Relaxed surfaces of Fe2As (P-62m)

Miller indices refer to the conventional cell with roughly a = 6.0 Å, c = 3.5 Å. A slab's termination, or an adsorbate's site, needn't be the most stable one. Unless it was free, the lattice is the bulk crystal's, which may come from another functional.

A (10-11) slab (24 As and 48 Fe atoms, net moment 127.9 μB), relaxed in r2SCAN with the first 26 atoms held:
72
Lattice="6.0579 0 0 0 12.8971 0 0 0 26.3426" pbc="T T F"
As 3.029 0.758 11.138
As 0 7.206 11.138
As 0 3.271 11.646
Fe 2.696 3.271 11.646
As 3.029 9.719 11.646
Fe 5.725 9.719 11.646
As 3.029 5.784 12.154
As 0 12.232 12.154
Fe 0.737 5.399 12.429
Fe 3.766 11.848 12.429
Fe 4.71 1.371 13.004
Fe 1.681 7.82 13.004
Fe 4.584 4.361 13.171
Fe 1.555 10.809 13.171
Fe 1.681 0.902 13.339
Fe 4.71 7.35 13.339
Fe 0.737 3.322 13.914
Fe 3.766 9.771 13.914
As 3.029 2.938 14.188
As 0 9.387 14.188
As 0 5.451 14.697
Fe 2.696 5.451 14.697
As 3.029 11.9 14.697
Fe 5.725 11.9 14.697
As 0 1.515 15.205
As 3.029 7.964 15.205
As 0.576 1.952 7.127
Fe 4.756 3.429 7.821
As 6.03 5.543 7.793
Fe 1.969 10.216 7.82
As 2.883 8.056 7.972
As 3.216 12.198 7.963
Fe 4.806 0.997 8.355
Fe 3.774 5.965 8.355
Fe 0.807 12.606 8.366
Fe 2.381 1.643 8.73
Fe 5.332 7.789 8.84
As 5.972 10.293 8.866
Fe 0.549 3.405 9.225
As 2.862 3.976 9.159
Fe 3.714 9.927 9.342
Fe 1.615 6.236 9.483
Fe 1.478 8.73 9.968
Fe 4.806 12.095 10.041
Fe 4.477 2.358 10.182
Fe 5.012 5.119 10.255
Fe 1.79 11.505 10.324
Fe 0.627 1.018 10.454
Fe 3.623 7.503 10.53
Fe 0.594 7.667 15.813
Fe 3.656 1.255 15.888
Fe 4.819 3.665 16.018
Fe 1.983 10.051 16.088
Fe 1.448 12.813 16.161
Fe 1.777 3.076 16.301
Fe 4.507 6.441 16.375
Fe 4.644 8.935 16.859
Fe 0.686 5.244 17
Fe 3.578 11.765 17.117
As 5.891 11.194 17.184
As 2.943 4.878 17.476
Fe 2.303 7.382 17.502
Fe 5.41 0.63 17.613
Fe 1.777 1.276 17.988
Fe 3.836 2.565 17.977
Fe 0.745 9.206 17.988
As 0.187 2.972 18.38
As 5.912 7.114 18.37
Fe 4.998 4.955 18.523
As 3.001 9.627 18.549
Fe 1.727 11.741 18.522
As 3.605 0.321 19.216

A (10-11) slab (12 As and 24 Fe atoms, net moment 63.4 μB), relaxed in r2SCAN with the first 14 atoms held:
36
Lattice="6.0579 0 0 3.0289 6.4486 0 0 0 26.1748" pbc="T T F"
Fe 0.737 1.142 10.863
As 3.029 0.758 11.138
Fe 2.696 3.271 11.646
As 6.058 3.271 11.646
As 3.029 5.784 12.154
Fe 6.795 5.399 12.429
Fe 4.71 1.371 13.004
Fe 4.584 4.361 13.171
Fe 1.681 0.902 13.339
Fe 6.795 3.322 13.914
As 3.029 2.938 14.188
Fe 2.696 5.451 14.697
As 6.058 5.451 14.697
As 6.058 1.515 15.205
As 6.68 1.899 7.18
Fe 4.527 0.877 7.793
Fe 4.852 3.355 7.796
As 5.893 5.587 7.906
Fe 3.631 6.372 8.747
Fe 2.416 1.56 8.835
As 3.01 3.97 9.153
Fe 6.728 3.36 9.254
Fe 4.683 2.085 9.897
Fe 7.567 5.8 9.879
Fe 5.02 5.058 10.298
Fe 3.634 1.174 15.778
Fe 4.852 3.624 16.016
Fe 4.499 6.392 16.311
Fe 1.797 2.788 16.468
Fe 6.746 5.077 16.905
Fe 5.361 0.851 17.433
As 2.92 4.856 17.386
Fe 3.831 2.727 17.984
As 2.97 0.605 18.244
As 6.228 2.966 18.445
Fe 4.981 4.966 18.41

A (20-21) slab (30 As and 60 Fe atoms, net moment 165.1 μB), relaxed in r2SCAN with the first 28 atoms held:
90
Lattice="6.0579 0 0 0 18.3048 0 0 0 24.8871" pbc="T T F"
Fe 4.71 9.02 10.531
Fe 1.681 18.172 10.531
As 3.029 2.07 10.652
As 0 11.223 10.652
Fe 4.584 6.145 11.369
Fe 1.555 15.298 11.369
As 0 1.068 12.085
As 3.029 10.22 12.085
Fe 4.71 3.271 12.207
Fe 1.681 12.423 12.207
Fe 0.737 5.413 12.415
As 0 7.681 12.444
Fe 2.696 7.681 12.444
Fe 3.766 14.566 12.415
As 3.029 16.834 12.444
Fe 5.725 16.834 12.444
Fe 3.766 0.797 12.472
Fe 0.737 9.949 12.472
Fe 1.681 2.94 12.68
Fe 4.71 12.092 12.68
As 3.029 5.143 12.802
As 0 14.295 12.802
Fe 1.555 0.065 13.518
Fe 4.584 9.218 13.518
As 0 4.14 14.235
As 3.029 13.293 14.235
Fe 4.71 6.343 14.357
Fe 1.681 15.496 14.357
As 0.025 2.322 7.29
As 3.062 4.826 7.388
As 2.803 10.807 7.415
As 5.93 13.305 7.403
Fe 1.81 6.822 8
As 5.935 8.289 8.008
Fe 3.677 12.912 8.114
Fe 2.254 2.635 8.231
Fe 0.682 4.587 8.205
Fe 5.347 10.824 8.201
Fe 4.25 1.075 8.26
Fe 3.637 8.802 8.331
Fe 4.482 15.159 8.255
As 2.968 17.286 8.338
Fe 0.577 0.132 8.429
Fe 4.719 6.17 8.745
Fe 1.505 14.658 8.774
Fe 4.427 3.453 8.927
Fe 1.429 12.18 8.943
Fe 1.54 9.578 9.357
As 0.027 16.349 9.787
Fe 0.485 2.051 9.856
Fe 3.617 11.124 9.874
Fe 2.47 4.84 9.996
Fe 0.567 6.911 10.101
As 2.942 7.35 10.078
Fe 5.54 13.705 10.06
Fe 3.678 15.944 10.306
Fe 4.614 18.241 10.324
As 3.001 13.529 10.416
As 6.005 4.477 10.468
As 2.976 1.734 14.419
As 6.03 10.986 14.471
Fe 1.585 6.275 14.563
Fe 0.649 8.571 14.581
Fe 2.511 10.81 14.827
As 5.971 17.165 14.809
Fe 3.596 17.604 14.786
Fe 5.499 1.371 14.891
Fe 3.514 4.159 15.032
Fe 0.588 13.391 15.014
As 3.056 8.166 15.1
Fe 4.569 14.937 15.53
Fe 4.458 12.336 15.944
Fe 1.398 2.758 15.96
Fe 1.69 0.04 16.142
Fe 4.534 9.857 16.113
Fe 3.606 6.078 16.458
As 5.997 7.23 16.549
Fe 1.222 5.135 16.627
Fe 1.453 9.356 16.632
Fe 0.608 15.714 16.556
Fe 3.711 1.624 16.683
Fe 5.283 3.575 16.656
Fe 2.318 13.692 16.686
Fe 0.648 11.603 16.773
As 2.906 16.227 16.879
Fe 4.839 17.693 16.887
As 0.033 1.384 17.499
As 2.901 11.21 17.484
As 5.832 13.708 17.472
As 3.054 3.889 17.597
